Relaxed surfaces of SrGa2 (P6/mmm)

Miller indices refer to the conventional cell with roughly a = 4.3 Å, c = 4.7 Å. A slab's termination, or an adsorbate's site, needn't be the most stable one. Unless it was free, the lattice is the bulk crystal's, which may come from another functional.

A (10-11) slab (10 Ga and 5 Sr atoms), relaxed in r2SCAN+rVV10:
15
Lattice="4.2982 0 0 2.1491 6.0309 0 0 0 28.0912" pbc="T T F"
Ga 2.149 1.165 7.911
Sr 4.298 3.698 8.174
Ga 4.298 0.201 8.514
Ga 2.149 4.789 10.584
Sr 2.149 1.413 11.155
Ga 4.298 4.068 11.603
Ga 4.298 2.545 13.552
Sr 2.149 5.17 14.046
Ga 2.149 1.763 14.539
Ga 2.149 0.241 16.488
Sr 4.298 2.895 16.937
Ga 2.149 5.55 17.507
Ga 2.149 4.107 19.577
Sr 2.149 0.61 19.918
Ga 4.298 3.143 20.181

A (21-33) slab (20 Ga and 10 Sr atoms), relaxed in r2SCAN+rVV10:
30
Lattice="6.4024 0 0 -1.4428 11.28 0 0 0 25.2115" pbc="T T F"
Ga 0.548 9.192 7.624
Sr 3.519 7.944 7.845
Ga 0.191 6.887 8.24
Sr 3.569 0.477 8.861
Ga 0.498 1.657 8.949
Ga -1.074 10.443 9.066
Ga 5.207 5.523 9.682
Sr 2.033 4.392 9.955
Ga 5.253 3.082 10.093
Ga 3.799 9.521 10.821
Ga 3.828 7.047 11.126
Sr 0.651 8.319 11.139
Ga 3.791 2.112 11.877
Sr 0.649 0.902 12.172
Ga 2.399 10.962 12.264
Ga 2.381 6.027 12.948
Sr 5.573 4.808 13.039
Ga 2.431 3.597 13.335
Sr 4.128 8.671 14.073
Ga 0.951 9.943 14.086
Ga 0.981 7.468 14.391
Ga 0.969 2.628 15.118
Sr 4.189 1.317 15.256
Ga 1.015 0.187 15.529
Ga -0.549 6.546 16.146
Ga 5.725 4.053 16.263
Sr 2.653 5.232 16.351
Ga 4.588 10.103 16.972
Sr 1.261 9.045 17.367
Ga 4.232 7.798 17.588

A (0001) slab (6 Ga and 3 Sr atoms), relaxed in r2SCAN+rVV10 with the first 3 atoms held:
9
Lattice="4.2982 0 0 -2.1491 3.7223 0 0 0 27.2629" pbc="T T F"
Sr 0 0 12.445
Ga 2.149 1.241 14.818
Ga 0 2.482 14.818
Sr 0 0 7.943
Ga 2.149 1.241 10.081
Ga 0 2.482 10.081
Sr 0 0 17.218
Ga 2.149 1.241 19.497
Ga 0 2.482 19.497

A (11-22) slab (40 Ga and 20 Sr atoms), relaxed in r2SCAN+rVV10:
60
Lattice="6.4024 0 0 0 14.8893 0 0 0 31.328" pbc="T T F"
Sr 0.056 0 7.699
Ga 3.295 1.209 7.82
Ga 3.295 13.681 7.82
Ga 1.715 2.506 9.167
Ga 1.715 12.383 9.167
Sr 4.972 3.736 9.262
Sr 4.972 11.153 9.262
Ga 1.886 4.935 9.493
Ga 1.886 9.954 9.493
Ga 0.309 1.25 10.849
Ga 0.276 6.213 10.832
Ga 0.276 8.677 10.832
Ga 0.309 13.64 10.849
Sr 3.501 7.445 10.871
Sr 3.508 0 10.953
Ga 5.242 4.959 12.448
Ga 5.242 9.93 12.448
Ga 5.282 2.482 12.47
Sr 2.077 3.706 12.525
Sr 2.077 11.184 12.525
Ga 5.282 12.408 12.47
Sr 0.622 7.445 14.04
Sr 0.627 0 14.08
Ga 3.837 1.241 14.073
Ga 3.829 6.212 14.079
Ga 3.829 8.677 14.079
Ga 3.837 13.649 14.073
Ga 2.39 2.482 15.664
Sr 5.591 3.727 15.664
Ga 2.39 4.966 15.664
Ga 2.39 9.923 15.664
Sr 5.591 11.163 15.664
Ga 2.39 12.408 15.664
Sr 4.153 0 17.248
Ga 0.951 6.212 17.249
Ga 0.951 8.677 17.249
Ga 0.943 1.241 17.255
Sr 4.158 7.445 17.288
Ga 0.943 13.649 17.255
Sr 2.703 3.706 18.803
Sr 2.703 11.184 18.803
Ga 5.9 2.482 18.858
Ga 5.94 4.959 18.88
Ga 5.94 9.93 18.88
Ga 5.9 12.408 18.858
Sr 1.272 0 20.375
Ga 4.47 1.25 20.479
Ga 4.504 6.213 20.496
Sr 1.279 7.445 20.457
Ga 4.504 8.677 20.496
Ga 4.47 13.64 20.479
Ga 2.894 4.935 21.835
Ga 2.894 9.954 21.835
Sr 6.21 3.736 22.066
Sr 6.21 11.153 22.066
Ga 3.064 2.506 22.161
Ga 3.064 12.383 22.161
Ga 1.484 1.209 23.508
Ga 1.484 13.681 23.508
Sr 4.724 0 23.629

A (30-32) slab (40 Ga and 20 Sr atoms), relaxed in r2SCAN+rVV10:
60
Lattice="4.2982 0 0 0 32.1292 0 0 0 26.395" pbc="T T F"
Ga 2.149 1.252 7.923
Sr 0 20.27 7.947
Ga 2.149 17.833 7.954
Ga 0 0.571 8.568
Ga 0 16.962 8.735
Sr 2.149 14.413 8.769
Sr 2.149 30.11 8.819
Ga 0 11.851 8.895
Ga 0 27.67 9.055
Ga 2.149 10.988 9.609
Sr 0 8.435 9.742
Ga 2.149 21.743 9.914
Sr 0 24.312 9.929
Ga 2.149 26.859 9.856
Ga 2.149 5.92 9.986
Ga 0 5.127 10.846
Sr 2.149 2.542 10.909
Ga 0 31.871 10.941
Ga 0 15.863 10.984
Ga 0 21.159 11.127
Sr 2.149 18.541 11.163
Ga 2.149 9.96 11.909
Sr 0 12.653 12.06
Ga 2.149 15.282 12.106
Ga 2.149 31.321 12.071
Ga 2.149 25.921 12.154
Sr 0 28.633 12.204
Ga 0 4.084 13.098
Ga 0 9.443 13.061
Sr 2.149 6.784 13.151
Sr 2.149 22.65 13.244
Ga 0 19.991 13.334
Ga 0 25.35 13.297
Sr 0 0.801 14.191
Ga 2.149 3.513 14.241
Ga 2.149 14.152 14.289
Sr 0 16.782 14.335
Ga 2.149 30.242 14.324
Ga 2.149 19.474 14.486
Sr 2.149 10.894 15.232
Ga 0 8.275 15.268
Ga 0 13.571 15.411
Ga 0 24.307 15.549
Sr 2.149 26.892 15.486
Ga 0 29.692 15.454
Ga 2.149 23.514 16.409
Ga 2.149 2.575 16.539
Sr 0 5.122 16.466
Ga 2.149 7.691 16.481
Sr 0 20.999 16.653
Ga 2.149 18.446 16.786
Ga 0 1.764 17.34
Ga 0 17.583 17.5
Sr 2.149 15.022 17.626
Sr 2.149 31.453 17.576
Ga 0 12.472 17.66
Ga 0 28.863 17.827
Sr 0 9.164 18.448
Ga 2.149 11.601 18.441
Ga 2.149 28.182 18.472

A (22-41) slab (40 Ga and 20 Sr atoms), relaxed in r2SCAN+rVV10:
60
Lattice="10.4183 0 0 5.0985 13.9065 0 0 0 25.8801" pbc="T T F"
Sr 10.451 0.098 7.768
Ga 8.006 12.555 7.982
Ga 1.411 3.227 8.318
Ga 12.188 5.695 8.418
Ga 8.89 10.397 8.498
Sr 4.43 1.542 8.695
Sr 12.058 8.932 8.663
Ga 4.058 6.755 9.154
Ga 13.49 11.863 9.214
Ga 7.517 0.24 9.346
Ga 5.424 4.703 9.255
Sr 5.819 10.11 9.637
Sr 8.594 3.383 9.688
Ga 10.289 6.464 10.207
Ga 9.072 8.668 10.194
Ga 1.257 1.764 10.319
Ga 7.277 13.278 10.255
Sr 10.399 12.012 10.893
Sr 2.606 4.712 11.234
Ga 3.671 8.083 11.297
Ga 13.34 10.504 11.332
Ga 6.545 1.171 11.429
Ga 5.66 3.48 11.444
Sr 6.823 6.6 11.794
Sr 14.681 13.558 11.961
Ga 9.829 5.122 12.259
Ga 8.135 9.734 12.277
Ga 10.718 2.742 12.426
Ga 7.247 12.041 12.393
Sr 3.455 1.246 12.942
Sr 11.176 8.336 12.938
Ga 3.912 6.84 13.454
Ga 12.481 11.448 13.487
Ga 4.801 4.46 13.621
Ga 11.594 13.755 13.603
Sr 5.047 9.93 13.919
Sr 7.807 2.982 14.086
Ga 8.97 6.102 14.436
Ga 8.085 8.411 14.451
Ga 6.389 12.984 14.548
Ga 10.96 1.499 14.583
Sr 12.024 4.869 14.646
Sr 9.33 11.477 14.987
Ga 2.955 7.818 15.561
Ga 12.452 10.21 15.625
Ga 5.559 0.914 15.686
Ga 4.341 3.118 15.673
Sr 6.036 6.199 16.192
Sr 13.91 13.379 16.243
Ga 7.113 9.342 16.535
Ga 9.206 4.879 16.625
Ga 10.572 2.827 16.726
Ga 6.239 11.626 16.666
Sr 2.573 0.65 17.217
Sr 10.201 8.04 17.185
Ga 10.839 13.091 17.382
Ga 2.443 3.887 17.462
Ga 2.801 6.355 17.562
Ga 11.723 10.933 17.898
Sr 4.179 9.484 18.112

A (10-14) slab (20 Ga and 10 Sr atoms), relaxed in r2SCAN+rVV10 with the first 11 atoms held:
30
Lattice="4.2982 0 0 0 15.6272 0 0 0 27.4563" pbc="T T F"
Sr 0 9.975 11.844
Ga 2.149 0.979 12.221
Ga 0 15.424 12.598
Sr 2.149 6.428 12.975
Ga 0 13.06 13.351
Ga 2.149 11.877 13.728
Sr 0 2.882 14.105
Ga 2.149 9.513 14.482
Ga 0 8.331 14.858
Sr 2.149 14.962 15.235
Ga 0 5.967 15.612
Ga 2.149 15.133 7.942
Ga 0 14.065 7.979
Ga 0 11.715 8.927
Ga 2.149 10.503 9.29
Sr 0 1.521 9.634
Ga 2.149 8.132 10.066
Ga 0 6.922 10.412
Sr 2.149 13.544 10.766
Ga 0 4.554 11.122
Ga 2.149 3.367 11.472
Ga 2.149 4.758 16.007
Sr 0 11.398 16.271
Ga 2.149 2.368 16.747
Ga 0 1.176 17.208
Sr 2.149 7.813 17.268
Ga 0 14.31 17.921
Ga 2.149 13.052 17.981
Sr 0 4.203 18.439
Sr 2.149 0.424 19.458

A (0001) slab (12 Ga and 6 Sr atoms), relaxed in r2SCAN+rVV10:
18
Lattice="4.2982 0 0 0 7.4447 0 0 0 29.6355" pbc="T T F"
Sr 0 0 8.11
Ga 2.149 1.282 10.073
Ga 0 2.51 10.081
Ga 0 4.935 10.081
Ga 2.149 6.163 10.073
Sr 0 0 12.479
Sr 2.149 3.722 12.45
Ga 2.149 1.241 14.813
Ga 0 2.482 14.822
Ga 0 4.963 14.822
Ga 2.149 6.204 14.813
Sr 0 0 17.185
Sr 2.149 3.722 17.156
Ga 2.149 1.213 19.554
Ga 0 2.441 19.563
Ga 0 5.004 19.563
Ga 2.149 6.232 19.554
Sr 2.149 3.722 21.526

A (10-14) slab (40 Ga and 20 Sr atoms), relaxed in r2SCAN+rVV10:
60
Lattice="4.2982 0 0 0 31.2543 0 0 0 26.7028" pbc="T T F"
Sr 0 0.328 7.898
Ga 0 5.51 8.16
Ga 2.149 6.594 8.289
Ga 0 21.074 8.343
Ga 2.149 22.154 8.272
Sr 2.149 27.89 8.949
Sr 2.149 12.374 9.146
Ga 0 3.284 9.256
Ga 0 18.763 9.333
Ga 2.149 2.073 9.541
Ga 2.149 17.58 9.666
Sr 0 8.487 10.038
Sr 0 24.072 9.983
Ga 2.149 30.924 10.315
Ga 2.149 15.281 10.492
Ga 0 29.682 10.649
Ga 0 14.078 10.822
Sr 2.149 5.017 11.162
Sr 2.149 20.592 11.162
Ga 0 27.243 11.309
Ga 0 11.614 11.425
Ga 2.149 26.044 11.704
Ga 2.149 10.424 11.83
Sr 0 1.469 12.244
Sr 0 17.074 12.343
Ga 2.149 23.683 12.517
Ga 2.149 8.064 12.591
Ga 0 6.9 13.022
Ga 0 22.52 12.988
Sr 2.149 29.161 13.261
Sr 2.149 13.509 13.442
Ga 0 4.516 13.68
Ga 0 20.15 13.714
Ga 2.149 3.352 14.112
Ga 2.149 18.987 14.186
Sr 0 25.596 14.36
Sr 0 9.947 14.458
Ga 2.149 0.992 14.873
Ga 2.149 16.626 14.999
Ga 0 31.056 15.277
Ga 0 15.427 15.394
Sr 2.149 6.398 15.541
Sr 2.149 22.078 15.54
Ga 0 28.592 15.881
Ga 0 12.988 16.054
Ga 2.149 27.389 16.211
Ga 2.149 11.746 16.388
Sr 0 2.928 16.665
Sr 0 18.598 16.72
Ga 2.149 25.09 17.037
Ga 2.149 9.343 17.162
Ga 0 8.132 17.447
Ga 0 23.907 17.369
Sr 2.149 30.296 17.557
Sr 2.149 14.78 17.754
Ga 2.149 4.821 18.414
Ga 2.149 20.516 18.431
Ga 0 21.596 18.36
Ga 0 5.905 18.543
Sr 0 11.088 18.805

A (20-23) slab (40 Ga and 20 Sr atoms), relaxed in r2SCAN+rVV10:
60
Lattice="8.5963 0 0 2.1491 14.655 0 0 0 27.4526" pbc="T T F"
Sr 8.599 0.421 7.831
Ga 8.6 3.808 8.013
Ga 4.301 3.059 8.113
Ga 2.047 2.617 8.727
Ga 6.555 2.617 8.726
Sr 2.123 6.002 8.899
Sr 6.468 5.987 8.907
Ga 2.148 9.517 9.277
Ga 6.448 9.379 9.359
Ga 4.27 8.351 9.74
Ga 8.626 8.396 9.805
Sr 4.321 11.797 10.145
Sr 8.575 11.801 10.145
Ga 2.232 0.566 10.177
Ga 6.368 0.569 10.177
Ga 2.15 14.283 11.003
Ga 6.449 14.289 11.114
Sr 4.298 3.08 11.376
Sr 8.597 3.084 11.365
Ga 4.306 6.489 11.459
Ga 8.588 6.502 11.477
Ga 2.145 5.584 12.311
Ga 6.451 5.573 12.316
Sr 2.152 8.977 12.551
Sr 6.446 8.986 12.583
Ga 2.149 12.414 12.683
Ga 6.449 12.402 12.718
Ga 4.294 11.462 13.534
Ga 8.602 11.459 13.539
Sr 2.138 0.238 13.727
Sr 6.458 0.235 13.725
Ga 2.143 3.669 13.914
Ga 6.452 3.666 13.919
Ga 4.297 2.726 14.734
Ga 8.596 2.714 14.77
Sr 4.299 6.142 14.87
Sr 8.594 6.151 14.902
Ga 8.6 9.544 15.141
Ga 4.294 9.555 15.137
Ga 2.158 8.626 15.975
Ga 6.44 8.639 15.994
Sr 2.148 12.044 16.088
Sr 6.448 12.048 16.077
Ga 4.296 0.839 16.338
Ga 8.595 0.845 16.45
Sr 2.171 3.327 17.308
Sr 6.424 3.331 17.307
Ga 4.378 14.559 17.276
Ga 8.514 14.562 17.275
Ga 2.12 6.732 17.647
Ga 6.476 6.777 17.712
Ga 4.297 5.749 18.094
Ga 8.598 5.611 18.176
Sr 4.277 9.141 18.546
Sr 8.623 9.126 18.553
Ga 4.19 12.511 18.726
Ga 8.699 12.51 18.726
Ga 6.445 12.069 19.34
Ga 2.146 11.32 19.44
Sr 8.594 0.052 19.621

A (20-23) slab (20 Ga and 10 Sr atoms), relaxed in r2SCAN+rVV10 with the first 10 atoms held:
30
Lattice="4.2982 0 0 2.1491 14.655 0 0 0 27.2517" pbc="T T F"
Ga 4.298 6.5 11.517
Ga 2.149 5.555 12.32
Sr 2.149 8.982 12.521
Ga 2.149 12.41 12.722
Ga 4.298 11.464 13.525
Sr 2.149 0.237 13.726
Ga 2.149 3.664 13.927
Ga 4.298 2.718 14.731
Sr 4.298 6.146 14.932
Ga 4.298 9.573 15.132
Sr 4.298 0.393 7.879
Ga 4.298 3.716 8.163
Ga 2.149 2.587 8.617
Sr 2.149 6.038 8.881
Ga 2.149 9.484 9.279
Ga 4.298 8.405 9.825
Sr 4.298 11.795 10.144
Ga 2.149 0.532 10.227
Ga 2.149 14.295 11.115
Sr 4.298 3.073 11.356
Ga 2.149 8.666 15.998
Sr 2.149 12.092 16.09
Ga 4.298 0.859 16.399
Ga 4.298 14.524 17.165
Sr 2.149 3.311 17.387
Ga 2.149 6.836 17.739
Ga 4.298 5.759 18.144
Sr 4.298 9.269 18.541
Ga 4.298 12.821 18.999
Ga 2.149 11.818 19.311

A (10-14) slab (20 Ga and 10 Sr atoms), relaxed in r2SCAN+rVV10 with the first 12 atoms held:
30
Lattice="4.2982 0 0 0 15.6272 0 0 0 26.326" pbc="T T F"
Sr 2.149 4.987 11.091
Ga 0 11.619 11.468
Ga 2.149 10.437 11.844
Sr 0 1.441 12.221
Ga 2.149 8.072 12.598
Ga 0 6.89 12.975
Sr 2.149 13.521 13.351
Ga 0 4.526 13.728
Ga 2.149 3.343 14.105
Sr 0 9.975 14.482
Ga 2.149 0.979 14.858
Ga 0 15.424 15.235
Sr 0 0.237 7.925
Ga 0 5.51 8.192
Ga 2.149 6.627 8.261
Sr 2.149 12.196 9.037
Ga 0 3.231 9.194
Ga 2.149 2.027 9.52
Sr 0 8.482 10.04
Ga 2.149 15.25 10.331
Ga 0 14.022 10.718
Sr 2.149 6.427 15.561
Ga 0 12.978 15.981
Ga 2.149 11.773 16.338
Sr 0 2.919 16.662
Ga 2.149 9.434 17.102
Ga 0 8.25 17.445
Sr 2.149 14.735 17.582
Ga 0 5.89 18.323
Ga 2.149 4.788 18.406

A (10-13) slab (20 Ga and 10 Sr atoms), relaxed in r2SCAN+rVV10 with the first 14 atoms held:
30
Lattice="4.2982 0 0 2.1491 12.1333 0 0 0 30.2001" pbc="T T F"
Sr 4.298 1.856 12.067
Ga 4.298 7.351 12.31
Ga 4.298 5.068 13.28
Sr 4.298 10.563 13.523
Ga 2.149 3.926 13.766
Ga 2.149 1.642 14.736
Sr 2.149 7.137 14.979
Ga 4.298 0.5 15.221
Ga 2.149 10.349 16.192
Sr 4.298 3.712 16.434
Ga 4.298 9.207 16.677
Ga 4.298 6.923 17.648
Sr 2.149 0.286 17.89
Ga 2.149 5.781 18.133
Sr 4.298 0.364 7.946
Ga 4.298 3.483 9.15
Ga 2.149 2.242 9.324
Sr 4.298 8.813 9.333
Ga 4.298 11.965 10.28
Sr 2.149 5.305 10.692
Ga 2.149 10.819 10.822
Ga 2.149 8.491 11.785
Ga 2.149 3.488 19.146
Sr 2.149 8.977 19.291
Ga 4.298 2.325 19.609
Ga 4.298 0.037 20.552
Sr 4.298 5.524 20.774
Ga 4.298 10.984 20.967
Ga 4.298 8.748 22.147
Ga 2.149 7.71 22.282

A (10-12) slab (32 Ga and 16 Sr atoms), relaxed in r2SCAN+rVV10:
48
Lattice="4.2982 0 0 0 17.6567 0 0 0 31.4058" pbc="T T F"
Sr 0 0.419 7.936
Ga 0 3.648 8.635
Ga 0 12.136 8.615
Ga 2.149 11.081 8.776
Ga 2.149 2.461 8.986
Sr 2.149 5.865 9.582
Sr 2.149 14.422 9.838
Ga 2.149 0.145 10.254
Ga 2.149 9.175 10.39
Ga 0 8.083 10.982
Ga 0 16.798 11.001
Sr 0 2.551 11.71
Sr 0 11.384 11.814
Ga 0 5.946 12.276
Ga 0 14.745 12.426
Ga 2.149 4.869 12.946
Ga 2.149 13.724 13.131
Sr 2.149 8.246 13.686
Sr 2.149 17.06 13.716
Ga 2.149 2.772 14.315
Ga 2.149 11.621 14.417
Ga 0 1.723 15.015
Ga 0 10.576 15.087
Sr 0 5.095 15.624
Sr 0 13.935 15.782
Ga 0 8.455 16.319
Ga 0 17.307 16.391
Ga 2.149 7.409 16.989
Ga 2.149 16.258 17.091
Sr 2.149 1.97 17.69
Sr 2.149 10.784 17.72
Ga 2.149 5.306 18.275
Ga 2.149 14.161 18.46
Ga 0 4.285 18.98
Ga 0 13.084 19.13
Sr 0 7.646 19.591
Sr 0 16.479 19.696
Ga 0 2.233 20.405
Ga 0 10.948 20.424
Ga 2.149 9.856 21.016
Ga 2.149 1.228 21.152
Sr 2.149 4.608 21.568
Sr 2.149 13.166 21.824
Ga 2.149 16.569 22.42
Ga 2.149 7.95 22.63
Ga 0 6.894 22.791
Ga 0 15.383 22.77
Sr 0 0.955 23.47

A (10-12) slab (16 Ga and 8 Sr atoms), relaxed in r2SCAN+rVV10 with the first 10 atoms held:
24
Lattice="4.2982 0 0 0 8.8283 0 0 0 30.7389" pbc="T T F"
Ga 0 5.918 12.368
Ga 2.149 4.872 13.035
Sr 2.149 8.24 13.702
Ga 2.149 2.779 14.369
Ga 0 1.733 15.036
Sr 0 5.101 15.703
Ga 0 8.469 16.37
Ga 2.149 7.423 17.037
Sr 2.149 1.962 17.704
Ga 2.149 5.33 18.371
Sr 0 0.367 7.942
Ga 0 3.646 8.563
Ga 2.149 2.452 8.954
Sr 2.149 5.728 9.743
Ga 2.149 0.216 10.3
Ga 0 8.031 11.04
Sr 0 2.563 11.733
Ga 0 4.274 19.062
Sr 0 7.666 19.653
Ga 0 2.197 20.455
Ga 2.149 1.107 21.06
Sr 2.149 4.505 21.706
Ga 2.149 7.97 22.619
Ga 0 6.931 22.808

A (21-31) slab (20 Ga and 10 Sr atoms), relaxed in r2SCAN+rVV10:
30
Lattice="6.4024 0 0 -0.8114 8.791 0 0 0 27.9894" pbc="T T F"
Ga 3.681 5.955 7.93
Sr 3.591 2.752 7.968
Ga 2.513 8.036 8.068
Ga 0.386 2.441 9.055
Sr 0.434 5.715 9.113
Ga 1.695 0.406 9.449
Ga 3.718 5.246 10.341
Sr 4.207 8.652 10.693
Ga 5.234 3.26 10.819
Ga 0.978 8.114 11.714
Sr 2.078 2.764 11.978
Ga 2.364 6.142 12.215
Ga 5.271 2.225 13.086
Sr 5.581 5.625 13.288
Ga 0.336 0.26 13.53
Ga 2.37 5.113 14.459
Sr 2.715 8.538 14.702
Ga 3.837 3.147 14.903
Ga -0.47 8.021 15.774
Sr 0.627 2.609 16.012
Ga 0.916 6.049 16.275
Ga 3.874 2.112 17.171
Sr 4.089 5.512 17.297
Ga 5.39 0.126 17.648
Ga 1.011 4.966 18.541
Ga 2.32 2.931 18.935
Sr 1.46 8.449 18.877
Ga 5.784 6.127 19.921
Sr 5.517 2.621 20.022
Ga 4.616 8.209 20.059

A (11-24) slab (40 Ga and 20 Sr atoms), relaxed in r2SCAN+rVV10:
60
Lattice="9.819 0 0 0 14.8893 0 0 0 25.7857" pbc="T T F"
Ga 4.176 10.396 7.667
Ga 5.325 12.51 7.753
Sr 0.388 14.812 7.909
Ga 3.22 13.493 8.674
Ga 3.064 8.566 8.799
Sr 8.035 11.156 8.827
Sr 8.115 3.801 8.936
Ga 3.234 1.139 8.974
Ga 3.346 6.103 8.975
Ga 1.224 2.481 9.67
Ga 1.215 9.911 9.746
Ga 1.261 4.967 9.806
Ga 1.218 12.375 9.789
Sr 6.092 14.839 9.816
Sr 6.067 7.506 9.87
Ga 9.056 1.237 10.673
Ga 9.117 6.218 10.742
Ga 9.099 8.682 10.75
Ga 9.117 13.63 10.774
Sr 4.183 3.663 10.869
Sr 4.176 11.171 10.944
Ga 7.195 2.477 11.802
Ga 7.215 4.975 11.829
Ga 7.22 9.92 11.824
Ga 7.209 12.41 11.82
Sr 2.264 7.46 11.892
Sr 2.291 14.865 11.943
Ga 5.321 1.22 12.893
Sr 0.412 3.684 12.893
Ga 5.321 6.205 12.893
Ga 5.321 8.688 12.893
Sr 0.412 11.18 12.893
Ga 5.321 13.643 12.893
Sr 8.352 14.865 13.843
Sr 8.379 7.46 13.894
Ga 3.447 2.477 13.984
Ga 3.427 4.975 13.957
Ga 3.422 9.92 13.962
Ga 3.433 12.41 13.966
Sr 6.467 11.171 14.841
Sr 6.459 3.663 14.917
Ga 1.525 6.218 15.044
Ga 1.544 8.682 15.036
Ga 1.525 13.63 15.012
Ga 1.586 1.237 15.113
Sr 4.575 7.506 15.916
Ga 9.382 4.967 15.98
Ga 9.427 9.911 16.04
Ga 9.424 12.375 15.997
Sr 4.551 14.839 15.97
Ga 9.418 2.481 16.116
Ga 7.408 1.139 16.812
Sr 2.528 3.801 16.849
Ga 7.296 6.103 16.811
Ga 7.579 8.566 16.987
Sr 2.608 11.156 16.959
Ga 7.423 13.493 17.112
Sr 0.435 14.812 17.877
Ga 5.318 12.51 18.033
Ga 6.467 10.396 18.119

A (11-24) slab (20 Ga and 10 Sr atoms), relaxed in r2SCAN+rVV10:
30
Lattice="7.4447 0 0 0 9.819 0 0 0 24.7471" pbc="T T F"
Sr 0 0.238 7.856
Ga 2.484 5.095 7.925
Ga 4.961 5.095 7.925
Ga 1.25 3.12 8.738
Ga 6.195 3.12 8.738
Sr 3.722 7.956 8.802
Ga 2.49 1.171 9.688
Ga 4.955 1.171 9.688
Sr 0 6.07 9.811
Ga 1.253 9.089 10.75
Ga 6.191 9.089 10.75
Sr 3.722 4.127 10.919
Ga 2.484 7.198 11.831
Ga 4.96 7.198 11.831
Sr 0 2.294 11.899
Sr 3.722 0.411 12.848
Ga 1.238 5.326 12.916
Ga 6.207 5.326 12.916
Sr 0 8.397 13.828
Ga 2.469 3.435 13.997
Ga 4.976 3.435 13.997
Sr 3.722 6.454 14.936
Ga 1.232 1.534 15.06
Ga 6.212 1.534 15.06
Sr 0 4.568 15.945
Ga 2.472 9.404 16.009
Ga 4.972 9.404 16.009
Ga 1.238 7.429 16.822
Ga 6.206 7.429 16.822
Sr 3.722 2.467 16.891
